Relaxed structures: Im-3m Ta(110) on P63/mmc Dy(0001)

9 cells of Ta(110) on 6 of Dy(0001), with [3-3-1] along [11-20]; the film is strained by +2.2% and −3.6% in the plane and +1.2% along its normal. The learned potential PET-MAD placed the film on the substrate, for up to three pairs of terminations. DFT then relaxed up to 6 Å on each side of the interface, with the rest of the substrate held and the rest of the film rigid, and the same atoms of each slab alone.

The interface (Dy30Ta45), relaxed in r2SCAN+rVV10:
75
Lattice="-7.2398 0 0 1.8099 -9.4047 0 0 0 38.4" pbc="T T F"
Dy -3.62 -8.372 7.508
Dy 0 -8.372 7.508
Dy -5.43 -5.238 7.508
Dy -1.81 -5.238 7.508
Dy -3.62 -2.103 7.508
Dy 0 -2.103 7.508
Dy -5.429 -7.318 10.252
Dy -1.809 -7.318 10.252
Dy -3.619 -4.183 10.252
Dy 0.001 -4.183 10.252
Dy -5.429 -1.048 10.252
Dy -1.809 -1.048 10.252
Dy -3.62 -8.36 13.111
Dy 0 -8.36 13.111
Dy -5.43 -5.225 13.111
Dy -1.81 -5.225 13.111
Dy -3.62 -2.09 13.111
Dy 0 -2.09 13.111
Dy -5.417 -7.325 15.895
Dy -1.789 -7.329 15.904
Dy -3.614 -4.209 15.91
Dy 0.012 -4.184 15.898
Dy -5.397 -1.053 15.872
Dy -1.785 -1.056 15.881
Dy -1.798 -5.217 18.697
Dy -3.628 -2.15 18.735
Dy 0.066 -2.02 18.736
Dy -3.626 -8.44 18.764
Dy 0.041 -8.353 18.794
Dy -5.466 -5.223 18.785
Ta -4.956 -1.232 21.392
Ta -0.294 -0.145 21.413
Ta -1.183 -8.565 21.509
Ta -3.762 -7.421 21.543
Ta 0.89 -6.468 21.488
Ta -4.253 -4.29 21.457
Ta 0.344 -3.358 21.465
Ta -2.232 -2.206 21.459
Ta -1.675 -5.415 21.58
Ta -4.604 -2.765 23.739
Ta 0.004 -1.737 23.744
Ta -3.41 -9.06 23.76
Ta 1.206 -8.017 23.759
Ta -1.397 -6.97 23.78
Ta -4.012 -5.902 23.764
Ta 0.615 -4.863 23.757
Ta -2.005 -3.807 23.769
Ta -2.607 -0.693 23.76
Ta -1.096 -8.526 26.093
Ta -3.71 -7.481 26.093
Ta 0.915 -6.436 26.093
Ta -1.699 -5.391 26.093
Ta -4.313 -4.346 26.093
Ta 0.312 -3.301 26.093
Ta -2.302 -2.256 26.093
Ta -4.917 -1.211 26.093
Ta -0.291 -0.166 26.093
Ta -3.407 -9.05 28.474
Ta 1.219 -8.005 28.474
Ta -1.396 -6.96 28.474
Ta -4.01 -5.915 28.474
Ta 0.615 -4.87 28.474
Ta -1.999 -3.825 28.474
Ta -4.613 -2.78 28.474
Ta 0.012 -1.735 28.474
Ta -2.602 -0.69 28.474
Ta -1.087 -8.529 30.714
Ta -3.702 -7.484 30.714
Ta 0.924 -6.439 30.714
Ta -1.691 -5.394 30.714
Ta -4.305 -4.349 30.714
Ta 0.32 -3.304 30.714
Ta -2.294 -2.259 30.714
Ta -4.909 -1.214 30.714
Ta -0.283 -0.169 30.714

The strained slab of Im-3m Ta(110) alone (Ta45), relaxed in r2SCAN+rVV10:
45
Lattice="-7.2398 0 0 1.8099 -9.4047 0 0 0 22.4" pbc="T T F"
Ta -1.093 -8.535 6.607
Ta -3.707 -7.491 6.607
Ta 0.919 -6.445 6.607
Ta -1.696 -5.4 6.607
Ta -4.31 -4.356 6.607
Ta 0.316 -3.31 6.607
Ta -2.299 -2.266 6.607
Ta -4.914 -1.22 6.606
Ta -0.288 -0.176 6.606
Ta -3.404 -9.058 8.862
Ta 1.222 -8.013 8.862
Ta -1.393 -6.968 8.862
Ta -4.007 -5.923 8.863
Ta 0.618 -4.878 8.862
Ta -1.996 -3.833 8.863
Ta -4.61 -2.788 8.862
Ta 0.015 -1.743 8.862
Ta -2.599 -0.698 8.862
Ta -1.091 -8.536 11.201
Ta -3.706 -7.491 11.201
Ta 0.92 -6.446 11.201
Ta -1.695 -5.401 11.201
Ta -4.309 -4.356 11.201
Ta 0.316 -3.311 11.201
Ta -2.298 -2.266 11.201
Ta -4.912 -1.221 11.201
Ta -0.287 -0.176 11.201
Ta -3.402 -9.059 13.582
Ta 1.223 -8.014 13.582
Ta -1.391 -6.969 13.582
Ta -4.006 -5.925 13.582
Ta 0.62 -4.88 13.582
Ta -1.995 -3.834 13.582
Ta -4.609 -2.79 13.582
Ta 0.016 -1.745 13.582
Ta -2.598 -0.7 13.582
Ta -1.083 -8.539 15.822
Ta -3.697 -7.494 15.822
Ta 0.928 -6.449 15.822
Ta -1.686 -5.404 15.822
Ta -4.301 -4.359 15.822
Ta 0.325 -3.314 15.822
Ta -2.29 -2.269 15.822
Ta -4.904 -1.224 15.822
Ta -0.279 -0.179 15.822
